Relaxed structures from a DFT study of interstitial N at the asymmetric 52.2° grain boundary (3 -4 0)/(2 -11 10) (Σ75) in bcc Mo

They can include metastable forms and reference structures, such as a clean host or a free molecule. Learned potentials proposed many of the starting structures, and made any amorphous part.

The boundary with its guest (Mo294N2), relaxed in r2SCAN:
296
Lattice="9.4523 0 -0.0016 -3.1508 15.7539 -0.0058 2.8864 -0.9978 31.4151" pbc="T T T"
Mo -1.575 7.877 0
Mo 1.576 7.873 0.006
Mo 4.721 7.868 -0.006
Mo 0.029 5.668 0.308
Mo 3.177 5.68 0.293
Mo 6.327 5.679 0.293
Mo 1.61 3.467 0.6
Mo 4.758 3.476 0.595
Mo 7.914 3.474 0.598
Mo 0.018 1.25 0.926
Mo 3.17 1.257 0.911
Mo 6.311 1.265 0.912
Mo -1.594 14.804 1.266
Mo 1.566 14.811 1.285
Mo 4.695 14.807 1.279
Mo -0.038 12.611 1.598
Mo 3.105 12.605 1.615
Mo 6.258 12.621 1.598
Mo -1.617 10.395 1.901
Mo 1.54 10.391 1.921
Mo 4.687 10.408 1.912
Mo 0.009 8.172 2.209
Mo 3.157 8.174 2.224
Mo 6.292 8.178 2.212
Mo 1.616 5.967 2.537
Mo 4.762 5.996 2.529
Mo 7.921 5.984 2.522
Mo 0.064 3.783 2.819
Mo 3.211 3.816 2.781
Mo 6.364 3.829 2.78
Mo 7.886 1.589 3.047
Mo 1.614 1.573 3.078
Mo 4.757 1.578 3.076
Mo -0.031 15.103 3.498
Mo 3.07 15.125 3.548
Mo 6.221 15.099 3.512
Mo -1.647 12.926 3.8
Mo 4.605 12.949 3.815
Mo 1.484 12.962 3.843
Mo -0.074 10.73 4.068
Mo 3.077 10.695 4.099
Mo 6.217 10.744 4.081
Mo 1.621 8.432 4.415
Mo 4.717 8.486 4.442
Mo 7.856 8.469 4.356
Mo 0.088 6.236 4.812
Mo 3.242 6.272 4.792
Mo 6.396 6.253 4.783
Mo 1.714 4.075 5.03
Mo 4.875 4.124 5.007
Mo 8.029 4.102 5.019
Mo 3.297 1.923 5.149
Mo 6.403 1.92 5.124
Mo 0.092 1.765 5.19
N 6.001 15.454 5.555
Mo -1.415 15.414 5.681
Mo 2.909 13.159 6.102
Mo 6.093 13.413 6.083
Mo 1.42 10.976 6.215
Mo 4.588 11.113 6.231
Mo 7.671 11.056 6.229
Mo -0.204 13.17 6.166
Mo -0.078 8.765 6.338
Mo 1.289 15.476 6.421
Mo 6.28 8.735 6.483
Mo 4.138 15.443 6.456
Mo 3.206 8.739 6.667
Mo 4.974 6.547 7.133
Mo 3.49 4.289 7.235
Mo 1.828 6.375 7.248
Mo 8.143 6.572 7.196
Mo 2.014 1.922 7.27
Mo 8.169 1.976 7.282
Mo 5.177 2.121 7.302
Mo 0.311 4.171 7.259
Mo 6.667 4.405 7.286
Mo 1.131 8.813 8.405
Mo 7.89 9.494 8.441
Mo 5.258 10.187 8.474
Mo 2.683 11.081 8.47
Mo 0.001 11.697 8.523
Mo 6.805 12.433 8.473
Mo 4.231 13.261 8.531
Mo 1.55 13.944 8.605
Mo -1.093 14.713 8.634
Mo 5.724 15.443 8.905
Mo 6.198 0.381 9.051
Mo 3.507 1.067 9.247
Mo 0.771 1.941 9.42
Mo 7.599 2.759 9.513
Mo 4.981 3.414 9.588
Mo 2.336 4.131 9.561
Mo 9.177 4.95 9.668
Mo 6.546 5.639 9.72
Mo 3.967 6.316 9.713
Mo 1.421 6.985 10.125
Mo 8.286 7.747 10.212
Mo 5.661 8.44 10.244
Mo 3.101 9.235 10.421
Mo 0.469 10.033 10.602
Mo 7.294 10.748 10.647
Mo 4.678 11.483 10.695
Mo 2.049 12.239 10.784
Mo -0.603 12.964 10.818
Mo 6.233 13.69 10.903
Mo 3.588 14.414 11.026
Mo 0.935 15.123 11.145
Mo 1.45 0.108 11.284
Mo 8.243 0.84 11.395
Mo 5.605 1.577 11.508
Mo 2.96 2.312 11.63
Mo 9.784 3.068 11.741
Mo 7.154 3.811 11.84
Mo 4.519 4.544 11.888
Mo 1.919 5.256 12.015
Mo 8.737 5.99 12.147
Mo 6.127 6.722 12.216
Mo 3.536 7.465 12.344
Mo 0.919 8.203 12.495
Mo 7.746 8.942 12.588
Mo 5.155 9.678 12.682
Mo 2.552 10.427 12.79
Mo -0.089 11.177 12.898
Mo 6.735 11.914 12.977
Mo 4.117 12.637 13.072
Mo 1.475 13.367 13.169
Mo -1.163 14.106 13.266
Mo 5.655 14.83 13.374
Mo 6.166 -0.196 13.485
Mo 3.533 0.537 13.596
Mo 10.34 1.268 13.707
Mo 7.704 2.004 13.815
Mo 5.079 2.74 13.917
Mo 2.459 3.477 14.02
Mo 9.281 4.214 14.129
Mo 6.648 4.949 14.231
Mo 4.042 5.684 14.33
Mo 1.427 6.419 14.45
Mo 8.255 7.154 14.557
Mo 5.641 7.897 14.664
Mo 3.037 8.636 14.772
Mo 0.416 9.377 14.881
Mo 7.238 10.114 14.986
Mo 4.623 10.851 15.087
Mo 2.001 11.589 15.192
Mo -0.63 12.322 15.293
Mo 6.193 13.055 15.394
Mo 3.561 13.788 15.496
Mo 0.926 14.518 15.599
Mo 7.742 15.249 15.7
Mo 8.257 0.225 15.816
Mo 5.621 0.955 15.919
Mo 2.99 1.689 16.021
Mo 9.813 2.421 16.122
Mo 7.181 3.155 16.223
Mo 4.56 3.892 16.328
Mo 1.944 4.63 16.429
Mo 8.767 5.366 16.534
Mo 6.146 6.108 16.643
Mo 3.542 6.846 16.751
Mo 0.928 7.589 16.858
Mo 7.755 8.325 16.965
Mo 5.141 9.059 17.085
Mo 2.534 9.794 17.184
Mo -0.098 10.529 17.286
Mo 6.724 11.267 17.395
Mo 4.104 12.004 17.498
Mo 1.478 12.74 17.6
Mo -1.157 13.475 17.709
Mo 5.65 14.206 17.819
Mo 3.017 14.94 17.93
Mo 3.528 -0.087 18.041
Mo 10.346 0.638 18.149
Mo 7.708 1.377 18.246
Mo 5.066 2.107 18.343
Mo 2.448 2.829 18.438
Mo 9.272 3.567 18.517
Mo 6.63 4.317 18.625
Mo 4.028 5.066 18.733
Mo 1.437 5.801 18.828
Mo 8.264 6.54 18.92
Mo 5.647 7.278 19.071
Mo 3.056 8.022 19.199
Mo 0.445 8.753 19.268
Mo 7.264 9.487 19.4
Mo 4.664 10.199 19.527
Mo 2.028 10.933 19.575
Mo -0.602 11.675 19.675
Mo 6.223 12.431 19.785
Mo 3.578 13.166 19.908
Mo 0.94 13.904 20.02
Mo 7.733 14.636 20.131
Mo 8.248 -0.38 20.271
Mo 5.595 0.329 20.389
Mo 2.949 1.054 20.512
Mo 9.785 1.78 20.598
Mo 7.134 2.505 20.632
Mo 4.504 3.26 20.72
Mo 1.888 3.996 20.768
Mo 8.714 4.711 20.814
Mo 6.082 5.509 20.994
Mo 3.521 6.303 21.171
Mo 0.897 6.997 21.204
Mo 7.762 7.759 21.29
Mo 5.216 8.427 21.702
Mo 2.637 9.104 21.696
Mo 0.005 9.793 21.747
Mo 4.202 11.329 21.827
Mo 6.847 10.612 21.855
Mo 1.584 11.984 21.902
Mo 8.412 12.802 21.995
Mo 5.676 13.676 22.169
Mo 2.985 14.363 22.364
Mo 3.459 -0.7 22.511
Mo 10.276 0.031 22.781
Mo 7.632 0.799 22.81
Mo 4.952 1.482 22.885
Mo 2.377 2.311 22.943
Mo 9.182 3.046 22.893
Mo 6.499 3.662 22.945
Mo 3.925 4.556 22.942
Mo 1.293 5.249 22.974
Mo 8.051 5.93 23.011
Mo 2.515 10.339 24.129
Mo 4.006 12.623 24.113
Mo 1.014 12.768 24.133
Mo 7.169 12.822 24.146
Mo 1.04 8.171 24.219
Mo 7.354 8.368 24.168
Mo 5.692 10.454 24.18
Mo 8.871 10.572 24.156
Mo 4.208 8.196 24.282
Mo 5.976 6.005 24.748
Mo 2.902 6.008 24.932
Mo 5.045 -0.699 24.959
Mo 7.893 -0.732 24.994
Mo 9.261 5.978 25.077
Mo 9.387 1.574 25.249
Mo 4.594 3.63 25.184
Mo 1.512 3.687 25.186
Mo 7.763 3.768 25.2
Mo 3.09 1.33 25.332
Mo 6.273 1.585 25.313
Mo 10.598 -0.67 25.734
N 3.187 -0.698 25.852
Mo 9.09 12.978 26.225
Mo 2.78 12.823 26.291
Mo 5.886 12.82 26.267
Mo 1.154 10.641 26.396
Mo 4.308 10.62 26.409
Mo 7.469 10.668 26.385
Mo 2.787 8.491 26.632
Mo 5.94 8.471 26.623
Mo 9.095 8.507 26.604
Mo 4.466 6.258 26.973
Mo 7.562 6.312 27
Mo 1.327 6.274 27.059
Mo 2.966 3.999 27.334
Mo 6.106 4.049 27.316
Mo 9.257 4.013 27.347
Mo 4.578 1.795 27.6
Mo 7.698 1.781 27.572
Mo 10.829 1.817 27.615
Mo 2.961 -0.356 27.903
Mo 6.113 -0.382 27.868
Mo 9.214 -0.36 27.917
Mo 4.426 13.166 28.339
Mo 7.569 13.17 28.337
Mo 1.296 13.155 28.368
Mo 2.819 10.915 28.635
Mo 5.972 10.928 28.634
Mo 9.118 10.96 28.596
Mo 4.42 8.747 28.886
Mo 1.262 8.759 28.893
Mo 7.567 8.776 28.878
Mo 2.89 6.566 29.203
Mo 6.026 6.569 29.191
Mo 9.174 6.571 29.206
Mo 4.495 4.335 29.503
Mo 10.8 4.349 29.514
Mo 7.643 4.352 29.494
Mo 2.924 2.123 29.818
Mo 6.078 2.139 29.801
Mo 9.221 2.132 29.817
Mo 4.488 -0.064 30.136
Mo 7.617 -0.067 30.131
Mo 10.776 -0.061 30.15
Mo 2.871 13.479 30.503
Mo 6.012 13.486 30.504
Mo 9.165 13.494 30.489
Mo 1.269 11.27 30.817
Mo 4.425 11.267 30.82
Mo 7.572 11.277 30.815
Mo 2.856 9.064 31.122
Mo 6.005 9.063 31.122
Mo 9.153 9.075 31.107
